Relaxed crystal structures

Ba3GeO4 (R3m), relaxed in r2SCAN:
{"group": "R3m", "cell": {"a": 7.739, "c": 9.069}, "sites": [["Ba", "9b", 0.8329, 0.1671, 0.1667], ["Ge", "3a", 0, 0, 0.4877], ["O", "3a", 0, 0, 0.0033], ["O", "9b", 0.1226, 0.8774, 0.3877]]}

Ba3GeO4 (P-4), relaxed in r2SCAN:
{"group": "P-4", "cell": {"a": 7.448, "c": 11.448}, "sites": [["Ba", "2g", 0, 0.5, 0.003], ["Ba", "2g", 0, 0.5, 0.5019], ["Ba", "4h", 0.1865, 0.1867, 0.7546], ["Ba", "4h", 0.3114, 0.6853, 0.7492], ["Ge", "1a", 0, 0, 0], ["Ge", "1b", 0, 0, 0.5], ["Ge", "1c", 0.5, 0.5, 0], ["Ge", "1d", 0.5, 0.5, 0.5], ["O", "2g", 0, 0.5, 0.271], ["O", "2g", 0, 0.5, 0.776], ["O", "4h", 0.1514, 0.1123, 0.4066], ["O", "4h", 0.5968, 0.6588, 0.9057], ["O", "4h", 0.6587, 0.6, 0.5939]]}

Ba4GeO3 (P21/m), relaxed in r2SCAN:
{"group": "P2_1/m", "cell": {"a": 6.708, "b": 4.028, "c": 14.492, "beta": 87.13}, "sites": [["Ba", "2e", 0.8013, 0.25, 0.1844], ["Ba", "2e", 0.3004, 0.75, 0.1591], ["Ba", "2e", 0.4273, 0.25, 0.3888], ["Ba", "2e", 0.934, 0.75, 0.3917], ["Ge", "2e", 0.1192, 0.25, -0.0013], ["O", "2e", 0.1121, 0.25, 0.2789], ["O", "2e", 0.5943, 0.75, 0.2818], ["O", "2e", 0.7583, 0.25, 0.4966]]}

Ba4GeO3 (Cmcm), relaxed in r2SCAN:
{"group": "Cmcm", "cell": {"a": 5.438, "b": 35.398, "c": 3.989}, "sites": [["Ba", "4c", 0, 0.4491, 0.25], ["Ba", "4c", 0, 0.1157, 0.25], ["Ba", "4c", 0, 0.3335, 0.25], ["Ba", "4c", 0, 0.2233, 0.25], ["Ge", "4c", 0, 0.0216, 0.25], ["O", "4c", 0, 0.6138, 0.25], ["O", "4c", 0, 0.8365, 0.25], ["O", "4c", 0, 0.7241, 0.25]]}

Ba4GeO3 (Cmcm), relaxed in r2SCAN:
{"group": "Cmcm", "cell": {"a": 5.516, "b": 34.642, "c": 4.062}, "sites": [["Ba", "4c", 0, 0.0441, 0.25], ["Ba", "4c", 0, 0.6124, 0.25], ["Ba", "4c", 0, 0.7229, 0.25], ["Ba", "4c", 0, 0.8354, 0.25], ["Ge", "4c", 0, 0.477, 0.25], ["O", "4c", 0, 0.1164, 0.25], ["O", "4c", 0, 0.226, 0.25], ["O", "4c", 0, 0.3386, 0.25]]}

Sr4GeO3 (Cmcm), relaxed in r2SCAN:
{"group": "Cmcm", "cell": {"a": 5.128, "b": 32.958, "c": 3.829}, "sites": [["Sr", "4c", 0, 0.0459, 0.25], ["Sr", "4c", 0, 0.6163, 0.25], ["Sr", "4c", 0, 0.7237, 0.25], ["Sr", "4c", 0, 0.8338, 0.25], ["Ge", "4c", 0, 0.4746, 0.25], ["O", "4c", 0, 0.1181, 0.25], ["O", "4c", 0, 0.2244, 0.25], ["O", "4c", 0, 0.3342, 0.25]]}

Ba4GeO3 (P21/m), relaxed in r2SCAN:
{"group": "P2_1/m", "cell": {"a": 6.736, "b": 4.009, "c": 28.894, "beta": 84.28}, "sites": [["Ba", "2e", 0.7464, 0.25, 0.0256], ["Ba", "2e", 0.9032, 0.25, 0.1756], ["Ba", "2e", 0.3993, 0.75, 0.1651], ["Ba", "2e", 0.5082, 0.25, 0.2791], ["Ba", "2e", 1.0136, 0.75, 0.2815], ["Ba", "2e", 0.1298, 0.25, 0.3908], ["Ba", "2e", 0.6292, 0.75, 0.3897], ["Ba", "2e", 0.7494, 0.25, 0.4998], ["Ge", "2e", 0.2478, 0.25, 0.0746], ["Ge", "2e", 1.016, 0.75, 0.0841], ["O", "2e", 0.2112, 0.25, 0.2199], ["O", "2e", 0.6894, 0.75, 0.2225], ["O", "2e", 0.8266, 0.25, 0.3315], ["O", "2e", 0.3162, 0.75, 0.3337], ["O", "2e", 0.4433, 0.25, 0.4436], ["O", "2e", 0.9376, 0.75, 0.4447]]}

La4GeN3 (P21/m), relaxed in r2SCAN:
{"group": "P2_1/m", "cell": {"a": 6.454, "b": 3.809, "c": 27.269, "beta": 84.96}, "sites": [["La", "2e", 0.7422, 0.25, 0.026], ["La", "2e", 0.885, 0.25, 0.1701], ["La", "2e", 0.3831, 0.75, 0.1643], ["La", "2e", 0.4981, 0.25, 0.2782], ["La", "2e", 0.0007, 0.75, 0.2795], ["La", "2e", 0.124, 0.25, 0.3898], ["La", "2e", 0.6232, 0.75, 0.3896], ["La", "2e", 0.75, 0.25, 0.4999], ["Ge", "2e", 0.2786, 0.25, 0.0681], ["Ge", "2e", 1.0188, 0.75, 0.0819], ["N", "2e", 0.1982, 0.25, 0.212], ["N", "2e", 0.6831, 0.75, 0.2144], ["N", "2e", 0.8188, 0.25, 0.3272], ["N", "2e", 0.3137, 0.75, 0.3283], ["N", "2e", 0.44, 0.25, 0.4422], ["N", "2e", 0.9374, 0.75, 0.4429]]}

La4GeN3 (P21/m), relaxed in r2SCAN:
{"group": "P2_1/m", "cell": {"a": 6.443, "b": 3.806, "c": 13.845, "beta": 91.34}, "sites": [["La", "2e", 0.7514, 0.25, 0.1755], ["La", "2e", 0.239, 0.75, 0.1795], ["La", "2e", 0.4123, 0.25, 0.3932], ["La", "2e", 0.9113, 0.75, 0.3936], ["Ge", "2e", 0.1272, 0.25, 0.0005], ["N", "2e", 0.0661, 0.25, 0.2738], ["N", "2e", 0.5709, 0.75, 0.2681], ["N", "2e", 0.7481, 0.25, 0.5012]]}
